Crystal record: SrAl2Po4 (I422)

The starting structure is a guess, made by putting other elements into another crystal's structure, with its cell estimated from like compounds, by learned potentials and a fit to DFT's volumes.

Method
We optimised the atoms and lattice with plane-wave r2SCAN in our DFT code, keeping the symmetry. We then ran the hybrid HSE06 (VASP) and the hybrid DSH+SOC (our DFT code) on the result. For comparison we relaxed it with PBEsol (our DFT code).

Computing times, on virtual CPUs of a shared Intel Xeon server
Method | k-points | One run
r2SCAN (our DFT code) | 7×7×7 | 2.2 min on 2 CPUs
PBEsol (our DFT code) | 7×7×7 | 4.3 min on 1 CPU
LAK (VASP) | 7×7×7 | not given
HSE06 (VASP) | 4×4×4 | not given
DSH+SOC (our DFT code) | 4×4×4 | 8.8 min on 16 CPUs
One run is the wall time to compute the 7-atom cell from scratch, at fixed geometry with those k-points, plus any analysis of its bands, orbitals and charges, which differs between methods. One run of DSH+SOC (our DFT code) leaves out the run for its permittivity.

Spin-orbit coupling splits the 6p bands of Po by 2 eV or more, so the gaps, masses and densities of states of a method without it are rough. DSH is the doubly screened hybrid on PBE, with full exact exchange at short range, a share 1/ε∞ at long range, and a range that follows from the valence electrons' density. By the cell's electronic permittivity in r2SCAN, 1/ε∞ is 12.4%.

Structure
data_SrAl2Po4
_symmetry_space_group_name_H-M 'I422'
_symmetry_Int_Tables_number 97
_cell_length_a 8.611
_cell_length_b 8.611
_cell_length_c 6.903
_cell_angle_alpha 90
_cell_angle_beta 90
_cell_angle_gamma 90
loop_
_atom_site_label
_atom_site_fract_x
_atom_site_fract_y
_atom_site_fract_z
Al1 0 0.5 0
Sr1 0 0 0
Po1 0.3252 0.1748 0.25

Sr has 8 Po at 3.62 Å; Al has 4 Po at 2.74 Å.

Stability
At 0 K, r2SCAN finds no imaginary vibration at the zone centre.

Properties
Property | Method and value
Band gap (eV) | r2SCAN gives 1.27, HSE06 gives 1.47, PBEsol gives 0.65, DSH+SOC gives 1.02
Formation energy (eV/atom) | r2SCAN gives −0.737, PBEsol gives −0.549
Volume per atom (Å³) | r2SCAN gives 36.56, PBEsol gives 34.42
Harmonic-mean electron mass (m_e) | r2SCAN gives 0.265
Harmonic-mean hole mass (m_e) | r2SCAN gives 0.23

In r2SCAN the gap is indirect; the valence edge is mainly Po p; the conduction edge is mainly Al s and Po p.